Relaxed surfaces of Ti4Cu3Te8 (P-3m1)

Miller indices refer to the conventional cell with roughly a = 7.7 Å, c = 6.5 Å. A slab's termination, or an adsorbate's site, needn't be the most stable one. Unless it was free, the lattice is the bulk crystal's, which may come from another functional.

A (0001) slab (12 Cu, 32 Te and 16 Ti atoms), relaxed in r2SCAN with the first 22 atoms held:
60
Lattice="7.9231 0 0 0 13.7233 0 0 0 27.5414" pbc="T T F"
Te 1.962 1.133 12.201
Te 5.961 1.133 12.201
Te 0 4.574 12.236
Te 3.962 4.596 12.201
Te 1.999 7.994 12.201
Te 5.924 7.994 12.201
Te 3.962 11.436 12.236
Te 0 11.458 12.201
Cu 3.962 0 13.771
Cu 1.981 3.431 13.771
Cu 5.942 3.431 13.771
Cu 0 6.862 13.771
Cu 1.981 10.292 13.771
Cu 5.942 10.292 13.771
Te 0 2.266 15.34
Te 3.962 2.287 15.306
Te 1.999 5.729 15.34
Te 5.924 5.729 15.34
Te 0 9.149 15.306
Te 3.962 9.127 15.34
Te 1.962 12.59 15.34
Te 5.961 12.59 15.34
Cu 5.967 3.373 8.077
Cu 0.041 6.851 8.082
Cu 2.047 10.354 8.068
Te 3.887 2.209 8.832
Te 5.848 5.752 8.821
Te 7.837 9.249 8.76
Te 0.091 2.232 8.893
Te 2.065 5.64 8.857
Te 4.053 9.125 8.874
Te 5.912 12.589 8.898
Te 2.003 12.693 8.914
Ti 3.92 6.883 10.519
Ti 7.859 13.681 10.508
Ti 4.008 0.042 10.566
Ti 2.037 3.404 10.562
Ti 5.876 3.373 10.642
Ti 0.024 6.892 10.648
Ti 1.965 10.274 10.638
Ti 5.954 10.334 10.559
Ti 1.915 3.489 16.899
Ti 5.927 10.311 16.904
Ti 3.985 13.693 16.894
Ti 5.999 3.458 16.979
Ti 0.046 6.82 16.975
Ti 3.898 6.904 17.033
Ti 1.992 10.25 16.982
Ti 7.882 13.702 17.022
Te 4.053 4.63 18.648
Te 5.964 7.892 18.627
Te 1.95 7.996 18.644
Te 1.886 1.11 18.721
Te 6.026 1.222 18.684
Te 7.848 4.652 18.71
Te 0.091 11.46 18.667
Te 3.875 11.336 18.781
Cu 4.002 0.011 19.46
Cu 2.005 3.488 19.464
Cu 6.009 10.231 19.473

A (0001) slab (6 Cu, 16 Te and 8 Ti atoms, net moment 2.6 μB), relaxed in r2SCAN with the first 15 atoms held:
30
Lattice="7.9231 0 0 -3.9616 6.8616 0 0 0 26.0064" pbc="T T F"
Ti 0 0 10.56
Ti 3.962 0 10.56
Ti -1.981 3.431 10.56
Ti 1.981 3.431 10.56
Te 1.962 1.133 12.201
Te 5.961 1.133 12.201
Te 0 4.574 12.236
Te 3.962 4.596 12.201
Cu 3.962 0 13.771
Cu -1.981 3.431 13.771
Cu 1.981 3.431 13.771
Te 0 2.266 15.34
Te 3.962 2.287 15.306
Te -1.999 5.729 15.34
Te 1.999 5.729 15.34
Cu -1.909 3.472 7.921
Cu 1.909 3.472 7.921
Cu 0 6.779 7.921
Te 3.962 2.287 8.624
Te 0 2.162 8.758
Te -2.089 5.781 8.758
Te 2.089 5.781 8.758
Ti -1.929 3.46 16.997
Ti 1.929 3.46 16.997
Ti 0 6.802 16.997
Ti 0 0 17.05
Te 1.994 1.151 18.596
Te 5.929 1.151 18.596
Te 3.962 4.559 18.596
Te 0 4.574 18.659

A (02-21) slab (12 Cu, 32 Te and 16 Ti atoms, net moment 0.2 μB), relaxed in r2SCAN with the first 30 atoms held:
60
Lattice="7.9231 0 0 3.9616 14.5596 0 0 0 25.545" pbc="T T F"
Cu 1.981 1.215 10.376
Cu 5.942 1.215 10.376
Cu 3.962 8.494 10.376
Te 7.923 6.043 11.635
Te 3.962 6.063 11.67
Te 5.961 13.307 11.663
Te 9.885 13.307 11.663
Ti 1.981 4.046 11.889
Ti 5.942 4.046 11.889
Ti 3.962 11.326 11.889
Ti 7.923 11.326 11.889
Te 3.962 2.05 12.143
Te 7.923 2.03 12.108
Te 5.961 9.345 12.115
Te 9.885 9.345 12.115
Cu 1.981 6.878 13.402
Cu 5.942 6.878 13.402
Cu 3.962 14.157 13.402
Te 1.999 4.411 14.689
Te 5.924 4.411 14.689
Te 3.962 11.726 14.696
Te 7.923 11.706 14.661
Ti 3.962 2.429 14.915
Ti 7.923 2.429 14.915
Ti 5.942 9.709 14.915
Ti 9.904 9.709 14.915
Te 1.999 0.448 15.141
Te 5.924 0.448 15.141
Te 7.923 7.692 15.134
Te 3.962 7.712 15.169
Te 5.964 7.289 8.098
Te 4 0.006 8.206
Te 2.087 7.464 8.262
Te 7.981 0.349 8.467
Te 7.982 11.12 8.839
Te 1.928 3.688 8.897
Te 6.044 3.72 8.92
Te 3.954 10.878 8.912
Ti 3.968 5.556 9.109
Ti 8.025 5.739 9.058
Ti 5.787 12.924 9.089
Ti 10.141 12.99 9.087
Cu 3.986 2.273 9.347
Cu 6.133 9.417 9.483
Cu 8.551 8.798 9.903
Cu 5.927 12.974 17.544
Cu 7.921 5.667 17.603
Cu 9.922 12.971 17.552
Ti 2.021 1.18 17.667
Ti 5.906 1.175 17.669
Te 3.965 3.104 17.681
Te 7.923 3.1 17.72
Ti 7.923 8.408 17.715
Ti 3.962 8.464 17.667
Te 5.952 10.405 17.694
Te 9.894 10.403 17.697
Te 1.978 6.843 18.739
Te 5.945 6.846 18.742
Te 7.924 14.025 18.779
Te 3.963 14.085 18.783

A (10-11) slab (18 Cu, 48 Te and 24 Ti atoms), relaxed in r2SCAN with the first 30 atoms held:
90
Lattice="7.9231 0 0 0 18.7944 0 0 0 27.1421" pbc="T T F"
Te 0 6.582 12.048
Te 3.962 6.622 12.038
Te 0 16.019 12.038
Te 3.962 15.98 12.048
Ti 0 0 12.388
Ti 3.962 0 12.388
Cu 1.981 4.699 12.388
Cu 5.942 4.699 12.388
Ti 0 9.397 12.388
Ti 3.962 9.397 12.388
Cu 1.981 14.096 12.388
Cu 5.942 14.096 12.388
Te 0 2.776 12.738
Te 3.962 2.815 12.727
Te 0 12.212 12.727
Te 3.962 12.173 12.738
Te 1.999 9.103 14.36
Te 5.924 9.103 14.36
Te 1.962 18.5 14.36
Te 5.961 18.5 14.36
Ti 1.981 2.505 14.732
Ti 5.942 2.505 14.732
Cu 0 7.204 14.732
Ti 1.981 11.902 14.732
Ti 5.942 11.902 14.732
Cu 3.962 16.601 14.732
Te 1.999 5.304 15.104
Te 5.924 5.304 15.104
Te 1.962 14.702 15.104
Te 5.961 14.702 15.104
Te 0 2.446 6.485
Te 3.962 11.843 6.485
Te 3.962 2.033 6.582
Te 0 11.43 6.582
Te 3.962 6.978 7.888
Te 0 7.066 7.931
Te 0 16.375 7.888
Te 3.962 16.463 7.931
Cu 1.893 2.062 8.124
Cu 6.031 2.062 8.124
Ti 3.962 4.302 8.062
Cu 2.069 11.459 8.124
Cu 5.854 11.459 8.124
Ti 0 13.699 8.062
Ti 0 4.429 8.184
Ti 3.962 13.826 8.184
Cu 3.962 0.967 8.941
Cu 0 10.364 8.941
Te 1.987 3.973 9.862
Te 5.936 3.973 9.862
Te 1.974 13.37 9.862
Te 5.949 13.37 9.862
Ti 2.009 6.816 9.964
Ti 5.914 6.816 9.964
Ti 1.953 16.213 9.964
Ti 5.971 16.213 9.964
Te 1.907 0.184 10.261
Te 6.016 0.184 10.261
Te 2.054 9.581 10.261
Te 5.869 9.581 10.261
Te 0 2.253 16.878
Te 3.962 2.283 16.859
Te 3.962 11.65 16.878
Te 0 11.68 16.859
Te 3.962 7.846 17.04
Te 0 17.244 17.04
Ti 0 5.023 17.085
Ti 3.962 14.42 17.085
Ti 3.962 5.043 17.175
Ti 0 14.44 17.175
Te 0 7.907 17.275
Te 3.962 17.304 17.275
Cu 2.044 1.076 18.08
Cu 5.879 1.076 18.08
Cu 1.918 10.473 18.08
Cu 6.006 10.473 18.08
Ti 2.066 7.425 18.876
Ti 5.857 7.425 18.876
Ti 1.895 16.822 18.876
Ti 6.028 16.822 18.876
Cu 0 0.104 19.074
Cu 3.962 9.501 19.074
Te 1.97 4.798 19.176
Te 5.954 4.798 19.176
Te 1.992 14.195 19.176
Te 5.931 14.195 19.176
Te 2.125 0.111 20.455
Te 5.798 0.111 20.455
Te 1.836 9.508 20.455
Te 6.087 9.508 20.455

A (20-21) slab (12 Cu, 32 Te and 16 Ti atoms, net moment 0.6 μB), relaxed in r2SCAN with the first 26 atoms held:
60
Lattice="7.9231 0 0 -3.9616 14.5596 0 0 0 26.8037" pbc="T T F"
Te 0 2.515 11.601
Te 3.962 2.556 11.604
Te -1.999 9.81 11.629
Te 1.999 9.81 11.629
Cu 1.981 4.448 11.889
Cu 5.942 4.448 11.889
Cu 0 11.728 11.889
Te -1.999 13.646 12.148
Te 1.999 13.646 12.148
Te 0 6.341 12.174
Te 3.962 6.382 12.177
Ti 1.981 1.617 13.402
Ti 5.942 1.617 13.402
Ti 0 8.897 13.402
Ti 3.962 8.897 13.402
Te 3.962 11.412 14.627
Te 0 11.452 14.63
Te 1.999 4.147 14.655
Te 5.924 4.147 14.655
Cu 0 6.065 14.915
Cu -1.981 13.345 14.915
Cu 1.981 13.345 14.915
Te 0 0.678 15.2
Te 3.962 0.719 15.203
Te -1.999 7.983 15.174
Te 1.999 7.983 15.174
Te 3.88 8.118 8.252
Te 5.856 0.961 8.405
Te 3.703 12.248 8.415
Te -0.065 7.874 8.543
Te 1.954 0.603 8.554
Te 2.205 4.563 8.751
Te 5.634 4.781 8.946
Te 0.268 11.876 8.979
Cu 3.788 2.473 9.051
Cu 1.776 9.677 9.077
Ti -2.03 12.722 9.646
Ti 0.033 5.462 9.677
Cu 4.296 10.165 9.685
Ti 5.589 7.382 10.236
Ti 4.171 0.038 10.342
Ti 7.621 0.141 10.264
Ti 2.208 7.251 10.284
Ti 0.138 3.066 16.362
Ti 1.8 10.414 16.403
Ti -1.694 10.454 16.471
Ti 3.665 3.203 16.572
Ti 5.953 5.261 17.141
Ti 4.003 12.04 17.259
Cu 0.397 0.249 17.751
Cu 1.895 7.857 17.764
Cu -1.668 8.063 17.784
Te 3.555 5.732 17.94
Te -1.644 13.03 17.897
Te 1.975 13.391 17.939
Te 5.941 2.763 18.171
Te 4.01 9.627 18.311
Te 1.795 2.352 18.378
Te 0.122 9.837 18.441
Te -0.079 6.21 18.594
